Relaxed structures: R-3m RbSmS2(0001) on Fm-3m MgO(100)

6 cells of RbSmS2(0001) on 10 of MgO(100), with [2-1-10] along [010]; the film is strained by +1.1% and −2.7% in the plane and +0.6% along its normal. The learned potential PET-MAD placed the film on the substrate, for up to three pairs of terminations. DFT then relaxed up to 6 Å on each side of the interface, with the rest of the substrate held and the rest of the film rigid, and the same atoms of each slab alone.

The interface (90 Mg, 90 O, 18 Rb, 36 S and 18 Sm atoms), relaxed in r2SCAN+rVV10:
252
Lattice="-5.9181 5.9181 0 -8.8772 -5.9181 0 0 0 56" pbc="T T F"
O -7.4 -4.439 6.684
Mg -8.88 -2.959 6.7
Mg -5.921 -2.959 6.7
O -10.359 -1.48 6.684
O -7.4 -1.48 6.684
O -4.441 -1.48 6.684
Mg -11.839 0 6.7
Mg -8.88 0 6.7
Mg -5.921 0 6.7
Mg -2.962 0 6.7
Mg -0.003 0 6.7
O -10.359 1.479 6.684
O -7.4 1.479 6.684
O -4.441 1.479 6.684
O -1.482 1.479 6.684
Mg -8.88 2.959 6.7
Mg -5.921 2.959 6.7
Mg -2.962 2.959 6.7
O -7.4 4.438 6.684
O -4.441 4.438 6.684
Mg -7.4 -4.439 8.789
O -8.88 -2.96 8.807
O -5.921 -2.96 8.807
Mg -10.359 -1.48 8.789
Mg -7.4 -1.48 8.789
Mg -4.441 -1.48 8.789
O -11.839 -0.001 8.807
O -8.88 -0.001 8.807
O -5.921 0 8.807
O -2.962 0 8.807
O -0.003 0 8.807
Mg -10.359 1.479 8.789
Mg -7.4 1.479 8.789
Mg -4.441 1.479 8.789
Mg -1.482 1.479 8.789
O -8.88 2.958 8.807
O -5.921 2.958 8.807
O -2.962 2.958 8.807
Mg -7.4 4.439 8.789
Mg -4.441 4.439 8.789
O -7.399 -4.439 10.901
Mg -8.879 -2.959 10.883
Mg -5.92 -2.959 10.883
O -10.358 -1.48 10.901
O -7.4 -1.48 10.901
O -4.44 -1.48 10.901
Mg -11.838 0 10.883
Mg -8.879 0 10.883
Mg -5.92 0 10.883
Mg -2.961 0 10.883
Mg -0.002 0 10.883
O -10.359 1.479 10.901
O -7.4 1.479 10.901
O -4.44 1.479 10.901
O -1.481 1.479 10.901
Mg -8.879 2.959 10.883
Mg -5.92 2.959 10.883
Mg -2.961 2.959 10.883
O -7.4 4.438 10.901
O -4.44 4.438 10.901
Mg -7.398 -4.439 12.983
O -8.877 -2.959 12.983
O -5.918 -2.959 12.983
Mg -10.357 -1.479 12.983
Mg -7.398 -1.479 12.983
Mg -4.439 -1.48 12.983
O -11.836 0 12.983
O -8.877 0 12.983
O -5.918 0 12.983
O -2.959 0 12.983
O 0 0 12.983
Mg -10.357 1.479 12.983
Mg -7.398 1.48 12.983
Mg -4.439 1.48 12.983
Mg -1.479 1.48 12.983
O -8.877 2.959 12.983
O -5.918 2.959 12.983
O -2.959 2.959 12.983
Mg -7.398 4.439 12.983
Mg -4.439 4.439 12.983
O -7.398 -4.439 15.076
Mg -8.877 -2.959 15.076
Mg -5.918 -2.959 15.076
O -10.357 -1.479 15.076
O -7.398 -1.479 15.076
O -4.439 -1.48 15.076
Mg -11.836 0 15.076
Mg -8.877 0 15.076
Mg -5.918 0 15.076
Mg -2.959 0 15.076
Mg 0 0 15.076
O -10.357 1.479 15.076
O -7.398 1.48 15.076
O -4.439 1.48 15.076
O -1.479 1.48 15.076
Mg -8.877 2.959 15.076
Mg -5.918 2.959 15.076
Mg -2.959 2.959 15.076
O -7.398 4.439 15.076
O -4.439 4.439 15.076
Mg -7.398 -4.439 17.168
O -8.877 -2.959 17.168
O -5.918 -2.959 17.168
Mg -10.357 -1.479 17.168
Mg -7.398 -1.479 17.168
Mg -4.439 -1.48 17.168
O -11.836 0 17.168
O -8.877 0 17.168
O -5.918 0 17.168
O -2.959 0 17.168
O 0 0 17.168
Mg -10.357 1.479 17.168
Mg -7.398 1.48 17.168
Mg -4.439 1.48 17.168
Mg -1.48 1.48 17.168
O -8.877 2.959 17.168
O -5.918 2.959 17.168
O -2.959 2.959 17.168
Mg -7.398 4.439 17.168
Mg -4.439 4.439 17.168
O -7.398 -4.438 19.276
Mg -8.877 -2.959 19.273
Mg -5.918 -2.959 19.273
O -10.357 -1.479 19.273
O -7.397 -1.48 19.276
O -4.439 -1.479 19.274
Mg -11.836 0 19.273
Mg -8.877 0 19.273
Mg -5.918 -0.001 19.273
Mg -2.959 0 19.273
Mg -0.001 0.001 19.273
O -10.357 1.48 19.273
O -7.397 1.479 19.274
O -4.439 1.48 19.274
O -1.48 1.48 19.274
Mg -8.877 2.959 19.273
Mg -5.918 2.959 19.273
Mg -2.959 2.959 19.273
O -7.398 4.439 19.274
O -4.439 4.439 19.275
Mg -10.352 -4.438 21.384
Mg -7.401 -4.437 21.386
O -11.833 -2.959 21.374
O -8.881 -2.957 21.381
O -5.914 -2.96 21.381
Mg -10.354 -1.479 21.381
Mg -7.394 -1.481 21.386
Mg -4.443 -1.479 21.384
O -11.833 -0.001 21.375
O -8.88 0.001 21.375
O -5.914 -0.001 21.38
O -2.959 0.001 21.377
O -0.004 0.003 21.38
Mg -10.359 1.48 21.381
Mg -7.391 1.478 21.381
Mg -4.444 1.48 21.383
O -8.88 2.96 21.373
O -5.918 2.959 21.378
Mg -7.393 4.439 21.383
Mg -4.445 4.44 21.382
Mg -8.868 2.955 23.441
Mg -2.968 2.966 23.442
O -7.398 -4.439 23.492
Mg -8.869 -2.956 23.485
Mg -5.925 -2.959 23.485
O -10.359 -1.475 23.529
O -7.397 -1.478 23.491
O -4.432 -1.483 23.527
Mg -14.792 -0.001 23.492
Mg -11.848 0.002 23.458
Mg -8.865 0 23.456
Mg -5.921 0.003 23.492
Mg -2.959 0.001 23.451
O -10.354 1.476 23.528
O -7.399 1.482 23.492
O -4.433 1.479 23.508
O -1.486 1.485 23.529
Mg -5.918 2.96 23.493
O -7.404 4.441 23.509
O -4.438 4.437 23.491
Rb -3.448 -1.934 26.984
Rb -10.332 0.023 27.002
Rb -2.44 1.997 26.986
S -9.09 -4.582 29.009
S -12.022 -1.64 28.976
S -8.102 -0.638 29.013
S -4.132 0.336 28.973
S -11.037 2.309 28.975
S -7.121 3.31 29.007
Sm -9.733 -2.309 30.544
Sm -5.83 -1.313 30.482
Sm -1.842 -0.336 30.541
Sm -12.734 0.659 30.48
Sm -8.746 1.638 30.542
Sm -4.846 2.633 30.478
S -7.447 -2.986 32.029
S -3.542 -1.985 32.037
S -10.447 -0.012 32.036
S -6.461 0.961 32.029
S -2.558 1.959 32.036
S -5.475 4.906 32.028
Rb -9.139 -4.649 34.343
Rb -12.098 -1.69 34.343
Rb -8.152 -0.704 34.343
Rb -4.207 0.283 34.343
Rb -11.111 2.255 34.343
Rb -7.166 3.242 34.343
S -9.795 -2.348 36.665
S -5.85 -1.361 36.665
S -1.904 -0.375 36.665
S -12.754 0.612 36.665
S -8.809 1.598 36.665
S -4.864 2.584 36.665
Sm -7.495 -3.005 38.184
Sm -3.55 -2.019 38.184
Sm -10.454 -0.046 38.184
Sm -6.509 0.94 38.184
Sm -2.563 1.926 38.184
Sm -5.522 4.886 38.184
S -9.14 -4.65 39.704
S -12.099 -1.691 39.704
S -8.154 -0.705 39.704
S -4.208 0.282 39.704
S -11.113 2.254 39.704
S -7.168 3.241 39.704
Rb -9.796 -2.348 42.023
Rb -5.851 -1.361 42.023
Rb -1.905 -0.375 42.023
Rb -12.755 0.611 42.023
Rb -8.81 1.598 42.023
Rb -4.864 2.584 42.023
S -7.541 -3.027 44.326
S -3.558 -2.05 44.323
S -10.463 -0.077 44.323
S -6.554 0.919 44.326
S -2.572 1.896 44.323
S -5.568 4.864 44.326
Sm -9.154 -4.693 45.817
Sm -12.157 -1.721 45.755
Sm -8.168 -0.748 45.817
Sm -4.266 0.252 45.755
Sm -11.171 2.224 45.755
Sm -7.181 3.197 45.817
S -9.861 -2.387 47.245
S -5.885 -1.411 47.214
S -1.97 -0.414 47.245
S -12.789 0.562 47.214
S -8.875 1.559 47.245
S -4.898 2.534 47.214
Rb -3.654 -2.083 49.272
Rb -10.558 -0.111 49.272
Rb -2.667 1.862 49.272

The strained slab of R-3m RbSmS2(0001) alone (18 Rb, 36 S and 18 Sm atoms), relaxed in r2SCAN+rVV10:
72
Lattice="-5.9181 5.9181 0 -8.8772 -5.9181 0 0 0 35.84" pbc="T T F"
Rb -3.423 -1.937 6.754
Rb -10.329 0.033 6.754
Rb -2.44 2.007 6.754
S -12.015 -1.636 8.723
S -4.124 0.337 8.723
S -11.028 2.31 8.722
S -9.086 -4.581 8.761
S -8.099 -0.636 8.761
S -7.112 3.31 8.762
Sm -5.824 -1.312 10.225
Sm -12.729 0.661 10.225
Sm -4.838 2.634 10.226
Sm -9.725 -2.307 10.29
Sm -1.834 -0.334 10.29
Sm -8.739 1.638 10.29
S -7.439 -2.984 11.77
S -3.537 -1.983 11.778
S -10.441 -0.01 11.778
S -6.453 0.962 11.77
S -2.55 1.962 11.779
S -5.466 4.908 11.77
Rb -9.13 -4.647 14.08
Rb -12.089 -1.688 14.08
Rb -8.144 -0.702 14.08
Rb -4.198 0.285 14.08
Rb -11.103 2.257 14.08
Rb -7.157 3.244 14.08
S -9.787 -2.346 16.401
S -5.841 -1.359 16.401
S -1.896 -0.373 16.401
S -12.746 0.613 16.401
S -8.8 1.6 16.401
S -4.855 2.586 16.401
Sm -7.487 -3.003 17.921
Sm -3.541 -2.017 17.921
Sm -10.446 -0.044 17.921
Sm -6.5 0.942 17.921
Sm -2.555 1.928 17.921
Sm -5.514 4.887 17.921
S -9.132 -4.648 19.441
S -12.091 -1.689 19.441
S -8.145 -0.703 19.441
S -4.2 0.284 19.441
S -11.104 2.256 19.441
S -7.159 3.243 19.441
Rb -9.788 -2.346 21.76
Rb -5.842 -1.359 21.76
Rb -1.897 -0.373 21.76
Rb -12.747 0.613 21.76
Rb -8.801 1.6 21.76
Rb -4.856 2.586 21.76
S -7.532 -3.025 24.063
S -3.55 -2.048 24.06
S -10.454 -0.075 24.06
S -6.546 0.921 24.063
S -2.563 1.897 24.06
S -5.559 4.866 24.063
Sm -12.149 -1.719 25.491
Sm -4.258 0.253 25.491
Sm -11.162 2.226 25.491
Sm -9.145 -4.691 25.554
Sm -8.159 -0.746 25.554
Sm -7.173 3.199 25.554
S -9.852 -2.385 26.982
S -5.876 -1.409 26.951
S -1.962 -0.412 26.982
S -12.78 0.564 26.951
S -8.866 1.561 26.982
S -4.89 2.536 26.951
Rb -3.645 -2.082 29.009
Rb -10.55 -0.109 29.009
Rb -2.659 1.864 29.009
